Relaxed structures: amorphous Ti37La36Hf27 oxide

A learned potential made each cell by melting and quenching, and DFT then relaxed it at 0 K.

A cell of the glass, with its volume free (Hf10La12O64Ti13), relaxed in r2SCAN+rVV10:
99
Lattice="11.0405 0 0 0 11.0405 0 0 0 11.0405" pbc="T T T"
O 6.299 0.633 0.15
O 10.348 8.144 0.089
O 1.058 0.565 0.155
O 5.458 6.249 0.342
Ti 4.647 10.875 0.267
O 10.923 5.085 0.564
O 5.993 3.576 0.827
O 8.15 7.058 1.008
Ti 6.701 5.156 1.135
La 3.564 7.432 1.11
O 1.997 9.24 1.062
Hf 9.007 9.371 1.051
O 10.036 2.049 1.292
O 3.52 0.643 1.513
La 7.709 2.06 1.484
Ti 1.769 10.985 1.691
O 10.774 10.307 1.944
O 2.057 4.409 1.952
La 4.004 3.102 2.145
O 8.253 4.766 2.437
O 8.23 10.885 2.454
La 10.789 4.033 2.79
O 5.722 5.328 2.916
O 0.936 1.424 2.99
Ti 8.605 6.703 2.959
O 6.667 7.965 2.972
O 9.078 8.585 3.008
Ti 10.221 0.771 3.107
O 10.385 6.381 3.084
O 6.171 2.214 3.269
La 0.419 8.538 3.321
O 5.423 10.44 3.443
O 4.038 7.519 3.519
O 2.316 10.08 3.6
O 9.24 2.225 3.727
Hf 7.353 9.672 3.888
Ti 5.704 6.803 4.039
O 3.699 1.962 4.166
Hf 3.977 9.366 4.47
Ti 5.292 1.168 4.555
La 7.275 4.011 4.589
O 7.885 6.401 4.599
O 10.586 10.76 4.574
O 9.829 4.493 5.198
La 1.904 0.964 5.278
O 6.923 0.018 5.394
O 5.834 8.573 5.408
O 11.024 8.25 5.514
O 5.668 5.662 5.569
O 8.521 9.069 5.659
O 4.096 10.951 5.776
O 5.891 2.329 5.879
O 2.927 8.465 6.009
O 0.769 2.708 6.342
Ti 10.003 3.09 6.339
O 9.469 1.253 6.378
Hf 10.057 10.258 6.546
La 9.597 6.68 6.597
Hf 7.44 1.357 6.8
Ti 1.306 8.363 6.842
Ti 7.001 9.023 6.825
O 8.056 3.354 6.9
O 1.115 10.323 6.863
O 1.086 6.497 7.198
Ti 5.483 5.769 7.383
O 3.984 4.805 7.511
O 7.257 7.365 7.47
O 8.302 10.579 7.763
O 2.619 1.702 7.864
O 10.423 8.742 7.926
La 3.807 10.046 7.95
O 10.242 3.675 8.061
Ti 1.057 2.55 8.282
O 4.564 7.12 8.299
Hf 2.644 6.164 8.409
O 6.083 9.656 8.351
O 6.445 1.419 8.516
O 6.476 4.745 8.552
O 2.186 8.385 8.619
O 0.045 0.983 8.767
O 1.954 4.257 8.81
La 4.421 2.795 8.931
Hf 8.369 3.971 8.944
O 9.214 5.929 8.921
Hf 7.619 0.088 9.638
O 3.95 0.389 9.792
La 6.437 7.647 9.831
La 0.586 9.664 9.82
O 8.611 2.091 9.893
O 0.505 2.951 10.219
O 2.434 6.236 10.442
Ti 10.491 1.54 10.576
O 7.533 9.386 10.723
O 9.466 10.847 10.658
O 8.097 4.736 10.846
Hf 9.6 6.252 10.85
O 3.406 3.235 10.924
Hf 1.752 4.376 10.945
O 4.725 9.056 11.026

A cell of the glass, with its volume free (Hf9La14O65Ti13), relaxed in r2SCAN+rVV10:
101
Lattice="11.1211 0 0 0 11.1211 0 0 0 11.1211" pbc="T T T"
Hf 3.5 2.711 0.13
O 10.829 2.57 0.293
O 10.091 5.183 0.294
O 7.781 3.529 0.639
O 2.164 4.352 0.675
O 4.951 4.169 0.787
O 9.604 7.889 0.822
O 4.75 1.32 0.952
O 1.713 7.716 0.975
O 2.258 1.41 1.137
Ti 8.62 6.457 1.274
O 5.158 10.128 1.471
La 3.556 6.03 1.633
Ti 3.459 11.089 1.598
Hf 9.652 3.504 1.663
Hf 0.192 9.063 1.696
Ti 6.101 8.567 1.76
La 7.066 0.702 2.017
O 6.993 6.768 2.192
O 1.925 9.967 2.385
O 7.481 9.464 2.556
O 10.395 10.723 2.614
O 9.103 5.259 2.651
O 8.38 2.473 2.831
La 6.644 4.199 2.917
O 4.736 7.95 2.972
O 5.747 2.149 3.341
O 3.628 0.324 3.423
O 10.728 3.08 3.357
O 10.482 8.166 3.383
La 1.056 1.05 3.543
O 4.64 5.088 3.531
O 2.132 6.199 3.564
Hf 9.143 9.723 3.919
O 2.987 2.963 4.214
O 8.175 0.419 4.28
Ti 4.313 1.751 4.291
La 10.843 5.715 4.445
La 2.786 8.554 4.37
Ti 3.021 4.98 4.644
Hf 9.146 2.343 4.806
La 6.213 7.107 4.836
O 7.507 3.616 5.105
O 1.855 10.574 5.194
O 7.791 8.809 5.25
O 1.457 4.584 5.494
O 10.908 1.485 5.617
O 8.619 6.28 5.638
O 10.087 10.105 5.64
O 5.022 8.987 5.723
O 3.849 6.213 5.758
O 4.857 1.045 5.871
O 9.846 3.984 6.008
O 0.445 7.203 6.186
La 6.9 10.844 6.299
Ti 8.097 4.754 6.453
O 8.561 1.479 6.671
O 6.271 5.491 6.653
O 2.581 8.595 6.793
La 9.502 8.2 6.893
Ti 10.158 0.366 7.018
Ti 2.026 10.516 6.96
La 0.913 3.327 7.307
O 3.899 3.506 7.274
O 2.2 1.248 7.376
Ti 4.414 8.889 7.417
Hf 4.437 5.388 7.582
Hf 4.228 1.622 7.741
Ti 1.374 7.173 7.817
O 0.473 10.296 7.844
O 2.296 5.669 8.026
O 8.821 10.392 7.99
O 3.77 10.54 7.978
O 6.147 0.922 8.183
O 4.518 7.305 8.297
O 8.361 4.487 8.359
O 10.556 1.493 8.504
O 6.047 9.188 8.459
O 10.767 7.106 8.711
O 8.158 7.418 8.816
La 8.18 1.98 9.032
O 10.968 4.481 9.106
O 2.012 8.281 9.236
O 5.534 5.42 9.397
Hf 9.426 5.782 9.496
Hf 6.23 7.378 9.564
O 3.756 1.446 9.699
O 1.834 2.924 9.765
O 6.06 2.869 9.763
La 1.172 0.579 9.953
La 5.43 10.856 10.134
La 8.944 9.529 10.208
Ti 0.669 3.965 10.686
Ti 6.363 4.28 10.69
O 7.715 0.346 10.786
O 7.649 5.98 10.81
Ti 2.768 8.429 10.795
O 3.055 10.236 10.988
O 4.416 7.605 11.051
O 6.798 8.637 11.074
O 11.043 10.067 11.079

A cell of the glass, with its volume free (Hf10La12O64Ti13), relaxed in r2SCAN+rVV10:
99
Lattice="11.0515 0 0 0 11.0515 0 0 0 11.0515" pbc="T T T"
O 4.795 9.932 0.051
O 6.385 4.183 0.319
Ti 0.037 1.362 0.432
O 1.204 3.379 0.398
O 7.506 9.711 0.483
O 7.369 7.045 0.723
O 9.859 10.959 0.748
Ti 10.876 4.477 0.898
O 9.855 2.71 0.973
Hf 5.763 8.282 1.006
Hf 2.979 10.082 1.107
La 2.934 6.211 1.22
O 3.527 3.757 1.37
O 0.454 6.152 1.411
O 8.855 4.982 1.533
Ti 6.971 5.344 1.542
La 9.524 7.369 1.505
O 7.36 1.523 1.786
O 3.925 8.491 2.049
O 1.007 1.237 2.056
Hf 8.122 10.812 2.103
La 5.251 2.286 2.195
O 5.401 6.396 2.198
Ti 1.971 2.907 2.265
O 1.47 9.25 2.309
O 3.638 0.399 2.358
O 9.459 9.218 2.838
O 0.67 3.989 2.868
O 6.571 9.607 2.895
O 6.568 4.222 3.034
O 9.61 0.865 3.181
La 8.845 3.225 3.218
Hf 0.049 10.55 3.158
O 2.742 6.534 3.55
O 7.642 6.571 3.614
Ti 2.554 8.33 3.639
O 3.038 2.551 3.708
Ti 5.939 6.119 4.002
Ti 5.529 9.622 4.432
O 1.334 0.061 4.512
O 3.633 9.567 4.489
O 5.278 0.481 4.578
Hf 3.243 0.692 4.608
O 7.711 1.485 4.69
O 9.699 5.041 4.691
O 5.504 7.748 4.657
O 1.063 8.137 4.696
La 0.835 5.712 4.816
O 10.056 10.245 5.039
La 8.561 8.239 5.106
Ti 9.336 0.933 5.226
O 10.156 2.566 5.337
O 5.218 5.039 5.499
O 6.692 9.741 5.944
O 3.76 2.083 6.177
O 7.681 4.078 6.262
Ti 9.478 4.08 6.292
O 2.043 4.789 6.475
La 0.777 9.638 6.524
La 6.376 1.433 6.557
O 2.965 10.871 6.559
Hf 3.825 4.065 6.678
O 10.013 8.015 6.74
O 8.837 0.648 6.968
O 7.171 7.206 6.993
O 10.492 5.312 7.208
Hf 6.449 5.298 7.341
O 0.818 1.17 7.374
Ti 2.653 1.214 7.644
Ti 6.425 8.957 7.673
O 5.601 3.38 7.827
O 9.668 3.006 8.03
O 4.471 5.651 8.075
O 4.831 8.435 8.171
Ti 10.128 1.224 8.259
O 2.931 3.048 8.37
O 1.766 8.294 8.363
O 6.101 10.882 8.362
La 9.25 6.88 8.58
La 0.86 4.109 8.746
O 10.59 10.326 8.801
O 7.632 5.192 8.913
O 7.82 8.879 8.889
O 3.352 0.411 9.155
Hf 3.456 7.269 9.158
O 8.632 0.986 9.558
Ti 5.019 0.188 9.797
O 0.118 1.882 9.759
O 2.534 5.584 9.884
Hf 0.877 9.181 9.945
La 4.421 3.902 9.993
Hf 8.853 10.128 10.057
La 8.319 3.285 10.187
O 10.25 4.955 10.265
O 10.155 8.371 10.478
O 5.32 1.728 10.641
O 4.76 7.11 10.731
O 2.437 8.284 10.844
O 1.42 10.789 10.997

A cell of the glass, with its volume free (Hf9La12O62Ti13), relaxed in r2SCAN+rVV10:
96
Lattice="10.7626 0 0 0 10.7626 0 0 0 10.7626" pbc="T T T"
La 4.539 5.11 0.104
O 2.107 5.876 0.099
O 1.322 0.153 0.308
O 5.113 0.784 0.472
O 3.013 3.371 0.48
O 4.078 7.544 0.554
O 10.629 4.221 0.693
O 6.522 8.594 0.703
O 9.18 8.748 0.726
Ti 8.634 4.858 0.816
Hf 3.072 1.399 0.875
O 5.908 3.318 1.097
O 1.133 8.368 1.19
Ti 2.461 7.114 1.577
La 7.746 10.439 1.562
O 9.783 0.814 1.828
Hf 1.627 4.115 1.785
O 1.365 2.078 1.883
O 8.37 6.442 2.01
Ti 5.385 8.004 2.044
Hf 10.108 7.488 2.137
Hf 0.833 10.576 2.231
O 3.247 5.377 2.296
O 8.414 3.953 2.391
O 0.851 6.114 2.388
O 2.9 10.685 2.492
Ti 5.712 2.81 2.817
O 5.927 6.489 2.787
O 3.547 7.995 2.848
O 3.978 2.408 2.853
O 6.897 1.411 3.112
O 5.884 9.45 3.139
O 10.553 9.076 3.275
O 0.994 3.814 3.758
Hf 7.684 5.545 3.774
La 9.293 2.185 3.94
Ti 3.737 9.556 4.042
O 0.511 0.742 4.063
O 5.976 4.165 4.09
O 9.758 6.375 4.122
O 8.454 10.274 4.067
Ti 0.619 5.514 4.409
La 4.099 5.899 4.411
Ti 6.725 10.654 4.537
La 2.541 1.821 4.741
O 4.714 0.305 4.778
O 1.893 6.655 4.867
O 2.223 9.749 4.909
Ti 10.27 10.107 4.967
O 8.297 4.028 5.152
O 4.357 8.199 5.183
O 7.459 6.805 5.269
O 7.039 1.49 5.684
O 9.646 0.725 5.942
O 2.93 4.042 5.923
Ti 6.899 3.306 6.203
O 0.21 4.99 6.178
O 6.717 9.903 6.22
O 10.606 8.888 6.253
O 5.031 2.689 6.628
La 9.509 6.864 6.647
La 2.393 8.194 6.707
Hf 5.059 0.543 6.836
O 3.075 0.733 6.831
O 1.135 2.19 6.883
O 4.055 6.191 6.943
La 6.007 7.62 6.91
O 6.238 4.89 7.101
Ti 1.331 3.88 7.232
Ti 4.201 4.342 7.319
O 4.506 9.436 7.575
La 8.399 0.336 7.799
O 7.82 3.002 7.802
Ti 1.879 0.725 8.247
O 8.176 6.127 8.389
O 0.655 6.994 8.39
O 2.794 4.328 8.471
O 5.992 0.755 8.623
O 2.1 9.658 8.595
O 10.716 0.548 8.743
O 8.703 8.789 8.696
O 0.19 3.885 8.756
Ti 7.287 4.567 8.788
O 5.552 3.742 9.223
O 6.035 7.796 9.165
O 2.984 1.292 9.524
Hf 0.517 5.543 9.75
La 0.153 9.081 9.717
La 4.56 9.508 9.788
Hf 7.821 7.57 10.112
Hf 6.332 2.038 10.185
O 8.035 0.953 10.326
O 8.214 3.546 10.261
La 10.271 1.997 10.584
O 7.06 5.647 10.605
O 9.698 6.422 10.652

A cell of the glass, with its volume free (Hf10La14O67Ti13), relaxed in r2SCAN+rVV10:
104
Lattice="11.314 0 0 0 11.314 0 0 0 11.314" pbc="T T T"
O 6.172 2.588 0.004
O 1.633 9.918 0.009
O 10.846 0.805 0.19
O 7.284 10.787 0.175
O 5.723 6.633 0.458
O 2.82 7.622 0.838
O 4.985 9.039 0.948
O 9.039 4.11 1.04
La 5.284 0.243 1.108
O 3.695 4.495 1.118
Ti 0.943 8.634 1.064
La 1.553 0.683 1.402
Hf 1.779 4.067 1.364
Hf 7.554 2.772 1.48
La 10.199 6.02 1.574
O 8.426 7.762 1.726
O 6.384 4.424 1.802
O 11.248 3.033 1.985
O 10.986 9.604 2.035
Ti 3.749 8.78 2.305
O 1.024 5.604 2.457
O 3.339 10.482 2.506
O 6.178 1.769 2.685
O 2.45 2.749 2.721
La 6.761 6.502 2.781
O 1.857 8.253 2.838
O 8.851 1.803 2.931
O 7.388 10.154 3.231
La 4.612 3.553 3.314
Hf 9.222 9.084 3.283
Ti 10.559 2.172 3.423
O 0.486 0.868 3.628
O 5.095 8.225 3.591
O 10.404 7.474 3.669
Ti 1.778 6.546 3.943
O 3.277 5.605 4.021
La 0.99 9.862 4.405
O 8.53 5.032 4.539
O 5.903 5.341 4.545
Ti 6.329 9.361 4.552
La 7.466 0.925 4.747
O 7.864 8.1 4.693
O 9.877 10.39 4.65
O 5.478 10.906 4.906
O 10.747 3.002 5.022
O 4.073 2.197 5.178
O 2.587 8.019 5.247
La 1.784 2.092 5.508
O 6.536 2.984 5.459
O 0.9 6.148 5.45
Ti 7.255 4.674 5.709
O 2.291 11.235 5.719
La 9.975 6.616 5.791
La 4.543 6.699 5.817
O 0.161 8.667 6.271
O 5.608 8.679 6.369
O 7.66 10.128 6.459
O 8.788 1.679 6.661
Ti 4.941 2.705 6.678
O 7.371 6.454 6.704
Ti 1.599 7.666 6.849
Ti 10.185 2.838 6.894
La 4.163 10.696 6.853
Ti 7.413 8.405 7.091
La 9.975 10.745 7.1
O 0.114 1.615 7.206
O 5.107 4.551 7.151
O 10.726 4.624 7.158
O 2.869 6.249 7.318
O 8.065 4.237 7.504
O 5.676 1.352 7.621
O 3.219 2.712 7.572
O 9.265 8.37 7.667
O 2.509 9.039 7.723
Hf 3.487 4.757 8.44
O 0.495 6.854 8.415
Ti 7.735 5.809 8.59
O 6.972 7.699 8.83
O 2.633 0.201 8.86
O 8.842 0.323 9.018
La 7.523 2.337 9.017
O 0.253 9.727 8.991
O 1.711 4.044 9.063
Hf 11.244 4.947 9.071
O 10.094 3.199 9.307
O 9.385 6.175 9.408
Hf 10.456 8.089 9.352
Ti 2.11 9.874 9.369
Hf 2.755 2.098 9.723
O 4.268 3.378 9.841
O 6.838 4.845 9.783
O 3.765 8.94 9.881
O 4.067 5.949 9.974
O 9.269 9.201 10.538
Hf 9.17 11.198 10.857
Ti 4.13 7.553 10.958
La 7.169 8.49 11.107
O 8.591 1.874 11.232
O 1.407 2.568 11.2
Hf 5.325 4.555 11.222
O 0.111 4.753 11.206
O 3.497 1.044 11.283
Hf 10.437 2.852 11.3
O 11.292 7.568 11.286

A cell of the glass, with its volume free (Hf9La12O62Ti13), relaxed in r2SCAN+rVV10:
96
Lattice="10.903 0 0 0 10.903 0 0 0 10.903" pbc="T T T"
La 1.896 5.761 0.146
O 5.861 2.038 0.161
O 6.03 7.724 0.159
Ti 4.207 7.911 0.181
O 2.198 8.514 0.282
O 3.106 0.62 0.646
Hf 2.162 2.493 0.569
O 0.604 3.802 0.595
Ti 10.128 0.47 0.695
Ti 7.356 9.142 0.753
Hf 5.062 0.378 1.062
O 3.403 4.087 1.134
O 0.175 7.022 1.071
O 8.783 10.211 1.287
Ti 0.701 8.808 1.441
O 9.338 1.938 1.506
O 3.58 6.75 1.604
O 4.533 9.406 1.848
O 5.807 4.232 2.035
O 8.845 5.471 2.003
O 0.39 10.773 2.053
O 7.144 8.286 2.402
La 7.128 2.31 2.48
O 6.571 10.836 2.455
Ti 10.036 6.632 2.635
O 4.662 1.709 2.686
O 2.091 2.471 2.66
O 10.196 8.481 2.804
La 10.61 3.442 2.921
O 1.953 8.763 2.903
Hf 4.012 3.618 2.979
La 2.545 0.189 3.296
La 6.807 5.945 3.289
Ti 5.758 9.317 3.42
Hf 3.18 7.286 3.495
O 0.369 5.694 3.597
La 9.204 10.315 3.725
O 2.934 5.222 3.752
O 5.074 7.594 3.924
O 8.291 3.62 4.013
O 8.747 6.684 4.316
O 9.962 1.653 4.561
O 5.259 4.088 4.638
O 4.423 10.268 4.595
O 7.168 9.357 4.777
O 7.524 1.051 5.09
O 0.862 3.426 5.09
O 0.894 10.748 5.155
Hf 1.654 5.23 5.319
O 2.372 7.176 5.438
Ti 8.437 2.542 5.51
O 9.981 8.903 5.639
Ti 9.373 7.199 5.853
O 2.733 1.5 6.045
Hf 0.478 1.759 6.12
Ti 6.772 10.351 6.261
Ti 5.362 4.459 6.442
O 10.846 6.083 6.352
Ti 0.639 9.591 6.524
O 7.315 4.043 6.591
O 3.157 4.556 6.614
Hf 3.93 10.813 6.599
O 5.712 0.871 6.815
O 5.423 6.189 6.808
O 5.375 9.251 6.932
O 9.548 2.403 6.992
O 2.417 9.452 7.183
O 8.419 6.81 7.332
La 3.45 7.186 7.606
O 7.882 10.082 7.717
O 0.074 10.884 7.659
O 1.091 2.722 7.826
Hf 3.105 2.771 7.841
O 5.094 3.404 8.027
O 10.745 8.344 8.098
Ti 7.93 4.846 8.228
Ti 10.735 6.475 8.18
O 3.641 0.855 8.441
O 1.477 6.156 8.666
La 6.513 7.991 8.711
O 9.716 5.176 8.944
La 6.717 1.314 9.001
Hf 9.539 9.807 9.03
O 7.857 3.329 9.248
O 6.753 5.707 9.195
La 10.263 2.859 9.398
O 4.12 8.853 9.448
La 2.144 10.295 9.631
O 9.087 0.711 9.794
O 2.939 3.329 9.762
O 3.969 6.351 9.922
O 8.342 8.589 10.085
La 5.246 4.356 10.473
O 0.717 1.3 10.576
O 10.832 9.682 10.619
O 6.312 10.346 10.605
